Relaxed crystal structures

LiBO2 (I-42d), relaxed in rev-vdW-DF2:
{"group": "I-42d", "cell": {"a": 4.195, "c": 6.569}, "sites": [["Li", "4a", 0, 0, 0], ["B", "4b", 0, 0, 0.5], ["O", "8d", 0.34, 0.25, 0.125]]}

K3BAs2 (C2/c), relaxed in rev-vdW-DF2:
{"group": "C2/c", "cell": {"a": 9.569, "b": 9.018, "c": 9.119, "beta": 111.53}, "sites": [["K", "4e", 0, 0.1462, 0.25], ["K", "8f", 0.1991, 0.4469, 0.9811], ["B", "4e", 0, 0.7851, 0.25], ["As", "8f", 0.1355, 0.221, 0.6446]]}

TaBO4 (I41/amd), relaxed in rev-vdW-DF2:
{"group": "I4_1/amd", "origin": 2, "cell": {"a": 6.241, "c": 5.514}, "sites": [["Ta", "4a", 0, 0.75, 0.125], ["B", "4b", 0, 0.25, 0.375], ["O", "16h", 0, 0.0713, 0.1997]]}

BPO4 (I-4), relaxed in rev-vdW-DF2:
{"group": "I-4", "cell": {"a": 4.337, "c": 6.69}, "sites": [["B", "2a", 0, 0, 0], ["P", "2c", 0, 0.5, 0.25], ["O", "8g", 0.1457, 0.2408, 0.1231]]}

BaAl2O(BO3)2 (R32), relaxed in rev-vdW-DF2:
{"group": "R32", "cell": {"a": 5.026, "c": 24.698}, "sites": [["Ba", "3a", 0, 0, 0], ["Al", "6c", 0, 0, 0.4316], ["B", "6c", 0, 0, 0.2631], ["O", "3b", 0, 0, 0.5], ["O", "18f", 0.0276, 0.5833, 0.9328]]}

LiCdBO3 (P-1), relaxed in rev-vdW-DF2:
{"group": "P-1", "cell": {"a": 5.244, "b": 5.275, "c": 6.127, "alpha": 89.26, "beta": 67.31, "gamma": 60.82}, "sites": [["Li", "2i", 0.0646, 0.3653, 0.1673], ["Cd", "2i", 0.3431, 0.7397, 0.2672], ["B", "2i", 0.304, 0.9344, 0.7663], ["O", "2i", 0.1263, 0.8612, 0.6862], ["O", "2i", 0.2281, 0.2247, 0.8029], ["O", "2i", 0.4525, 0.2864, 0.1832]]}

NaBaBO3 (C2/m), relaxed in rev-vdW-DF2:
{"group": "C2/m", "cell": {"a": 9.579, "b": 5.568, "c": 6.149, "beta": 99.4}, "sites": [["Na", "2a", 0, 0, 0], ["Na", "2c", 0, 0, 0.5], ["Ba", "4i", 0.3335, 0, 0.2574], ["B", "4i", 0.3321, 0, 0.7487], ["O", "4i", 0.2017, 0, 0.8216], ["O", "8j", 0.1024, 0.2849, 0.2905]]}

Ba2Cd(BO3)2 (C2/m), relaxed in rev-vdW-DF2:
{"group": "C2/m", "cell": {"a": 9.718, "b": 5.375, "c": 6.529, "beta": 118.48}, "sites": [["Ba", "4i", 0.2102, 0, 0.6874], ["Cd", "2a", 0, 0, 0], ["B", "4i", 0.4414, 0, 0.2426], ["O", "4i", 0.2829, 0, 0.172], ["O", "8j", 0.0241, 0.2769, 0.278]]}

BI3 (P63/m), relaxed in rev-vdW-DF2:
{"group": "P6_3/m", "cell": {"a": 6.972, "c": 7.17}, "sites": [["B", "2c", "1/3", "2/3", 0.25], ["I", "6h", 0.0369, 0.3525, 0.25]]}
